Relaxed crystal structures

MnSi2O5 (C2/c), relaxed in r2SCAN+U:
{"group": "C2/c", "cell": {"a": 6.359, "b": 8.152, "c": 6.598, "beta": 114.64}, "sites": [["Mn", "4e", 0, 0.32, 0.25], ["Si", "4a", 0, 0, 0], ["Si", "4e", 0, 0.6758, 0.25], ["O", "4e", 0, 0.0649, 0.25], ["O", "8f", 0.0893, 0.2081, 0.6007], ["O", "8f", 0.1986, 0.4496, 0.9062]]}

Cs2MnO3 (C2), relaxed in r2SCAN+U:
{"group": "C2", "cell": {"a": 12.099, "b": 6.49, "c": 8.441, "beta": 126.14}, "sites": [["Cs", "4c", 0.0591, 0, 0.3267], ["Cs", "4c", 0.1848, 0.4983, 0.795], ["Mn", "4c", 0.1211, 0.5018, 0.1821], ["O", "2a", 0, 0.3026, 0], ["O", "2a", 0, 0.708, 0], ["O", "4c", 0.119, 0.5424, 0.3803], ["O", "4c", 0.2252, 0.9525, 0.7789]]}

Ba5Mn2O9 (Imm2), relaxed in r2SCAN+U:
{"group": "Imm2", "cell": {"a": 5.861, "b": 8.724, "c": 10.043}, "sites": [["Ba", "2b", 0, 0.5, 0], ["Ba", "2a", 0, 0, 0.2908], ["Ba", "2b", 0, 0.5, 0.3483], ["Ba", "4d", 0, 0.2563, 0.6551], ["Mn", "4d", 0, 0.1515, -0.0168], ["O", "2a", 0, 0, 0.8289], ["O", "4c", 0.225, 0, 0.0605], ["O", "4d", 0, 0.2608, 0.1429], ["O", "8e", 0.2308, 0.2718, 0.9086]]}

Ba3MnO4 (Immm), relaxed in r2SCAN+U:
{"group": "Immm", "cell": {"a": 8.409, "b": 7.481, "c": 10.654}, "sites": [["Ba", "2b", 0, 0.5, 0.5], ["Ba", "2d", 0.5, 0, 0.5], ["Ba", "8k", 0.25, 0.25, 0.25], ["Mn", "4e", 0.1406, 0, 0], ["O", "8n", 0.2493, 0.2345, 0], ["O", "4i", 0, 0, 0.1629], ["O", "4j", 0.5, 0, 0.2512]]}

Ba7Mn2O9 (P-1), relaxed in r2SCAN+U:
{"group": "P-1", "cell": {"a": 6.4, "b": 6.804, "c": 9.78, "alpha": 86.84, "beta": 73.37, "gamma": 119.48}, "sites": [["Ba", "2i", 0.387, 0.7612, 0.1597], ["Ba", "2i", 0.7182, 0.4313, 0.1582], ["Ba", "2i", 0.166, 0.3209, 0.4913], ["Ba", "1f", 0.5, 0, 0.5], ["Mn", "2i", 1.0209, 1.0233, 0.1538], ["O", "2i", 0.1285, 0.8592, -0.0111], ["O", "1e", 0.5, 0.5, 0], ["O", "2i", 0.6511, 0.7585, 0.3122], ["O", "2i", 0.9036, 0.4074, 0.3629], ["O", "2i", 0.2413, 0.0435, 0.2949]]}

Pb5Mn3O12 (R3), relaxed in r2SCAN+U:
{"group": "R3", "cell": {"a": 5.72, "c": 28.441}, "sites": [["Pb", "3a", 0, 0, 0], ["Pb", "3a", 0, 0, 0.1472], ["Pb", "3a", 0, 0, 0.8829], ["Pb", "3a", 0, 0, 0.2931], ["Pb", "3a", 0, 0, 0.7293], ["Mn", "3a", 0, 0, 0.4944], ["Mn", "3a", 0, 0, 0.4066], ["Mn", "3a", 0, 0, 0.5836], ["O", "9b", 0.2158, 0.8822, 0.6148], ["O", "9b", 0.7734, 0.068, 0.3668], ["O", "9b", 0.8172, 0.107, 0.5369], ["O", "9b", 0.2016, 0.9176, 0.4505]]}

Ba5Mn3O12 (R-3m), relaxed in r2SCAN+U:
{"group": "R-3m", "cell": {"a": 5.803, "c": 31.633}, "sites": [["Ba", "3a", 0, 0, 0], ["Ba", "6c", 0, 0, 0.1322], ["Ba", "6c", 0, 0, 0.2633], ["Mn", "3b", 0, 0, 0.5], ["Mn", "6c", 0, 0, 0.4166], ["O", "18h", 0.1462, 0.8538, 0.4623], ["O", "18h", 0.1549, 0.8451, 0.6085]]}

Sr5Mn2O9 (Imm2), relaxed in r2SCAN+U:
{"group": "Imm2", "cell": {"a": 5.621, "b": 8.279, "c": 9.583}, "sites": [["Sr", "2b", 0, 0.5, 0], ["Sr", "2a", 0, 0, 0.2931], ["Sr", "2b", 0, 0.5, 0.3519], ["Sr", "4d", 0, 0.2568, 0.6589], ["Mn", "4d", 0, 0.157, 0.9874], ["O", "2a", 0, 0, 0.8231], ["O", "4c", 0.2349, 0, 0.068], ["O", "4d", 0, 0.2738, 0.1524], ["O", "8e", 0.2388, 0.2826, 0.9099]]}

Ra5Mn2O9 (Imm2), relaxed in r2SCAN+U:
{"group": "Imm2", "cell": {"a": 6.001, "b": 8.941, "c": 10.296}, "sites": [["Ra", "2b", 0, 0.5, 0], ["Ra", "2a", 0, 0, 0.2902], ["Ra", "2b", 0, 0.5, 0.3492], ["Ra", "4d", 0, 0.2544, 0.6552], ["Mn", "4d", 0, 0.1488, 0.9833], ["O", "2a", 0, 0, 0.8346], ["O", "4c", 0.2199, 0, 0.0595], ["O", "4d", 0, 0.2558, 0.1399], ["O", "8e", 0.2263, 0.2666, 0.9097]]}

Ba5Mn2O9 (Imm2), relaxed in PBE+U:
{"group": "Imm2", "cell": {"a": 5.919, "b": 8.787, "c": 10.135}, "sites": [["Ba", "2b", 0, 0.5, 0], ["Ba", "2a", 0, 0, 0.289], ["Ba", "2b", 0, 0.5, 0.3499], ["Ba", "4d", 0, 0.2555, 0.6566], ["Mn", "4d", 0, 0.1523, 0.9829], ["O", "2a", 0, 0, 0.827], ["O", "4c", 0.2263, 0, 0.0605], ["O", "4d", 0, 0.2623, 0.1434], ["O", "8e", 0.2313, 0.274, 0.9077]]}

Pb5Mn2O9 (Cm), relaxed in r2SCAN+U:
{"group": "Im", "cell": {"a": 8.695, "b": 5.946, "c": 9.791, "beta": 86.48}, "sites": [["Pb", "2a", 0.53, 0, 0.98], ["Pb", "2a", 0.0955, 0, 0.2906], ["Pb", "2a", 0.5993, 0, 0.3514], ["Pb", "2a", 0.2888, 0, 0.6738], ["Pb", "2a", 0.8222, 0, 0.6858], ["Mn", "2a", 0.1705, 0, 0.9713], ["Mn", "2a", 0.8738, 0, 0.9791], ["O", "2a", 0.0298, 0, 0.8134], ["O", "4b", 0.0151, 0.2103, 0.0493], ["O", "2a", 0.28, 0, 0.1252], ["O", "2a", 0.7323, 0, 0.1248], ["O", "4b", 0.2897, 0.2196, 0.8775], ["O", "4b", 0.7514, 0.215, 0.8775]]}
